Relaxed surfaces of Al3AgSiNa (P4/nmm)

Miller indices refer to the conventional cell with roughly a = 4.2 Å, c = 13.6 Å. A slab's termination, or an adsorbate's site, needn't be the most stable one. Unless it was free, the lattice is the bulk crystal's, which may come from another functional.

A (001) slab (2 Ag, 6 Al, 2 Na and 2 Si atoms), relaxed in r2SCAN:
12
Lattice="4.156 0 0 0 4.156 0 0 0 26.3891" pbc="T T F"
Na 1.039 1.039 7.464
Si 3.117 3.117 8.513
Al 3.117 1.039 10.067
Al 1.039 3.117 10.067
Ag 1.039 1.039 11.634
Al 3.117 1.039 13.195
Al 1.039 3.117 13.195
Ag 3.117 3.117 14.755
Al 3.117 1.039 16.322
Al 1.039 3.117 16.322
Si 1.039 1.039 17.876
Na 3.117 3.117 18.925
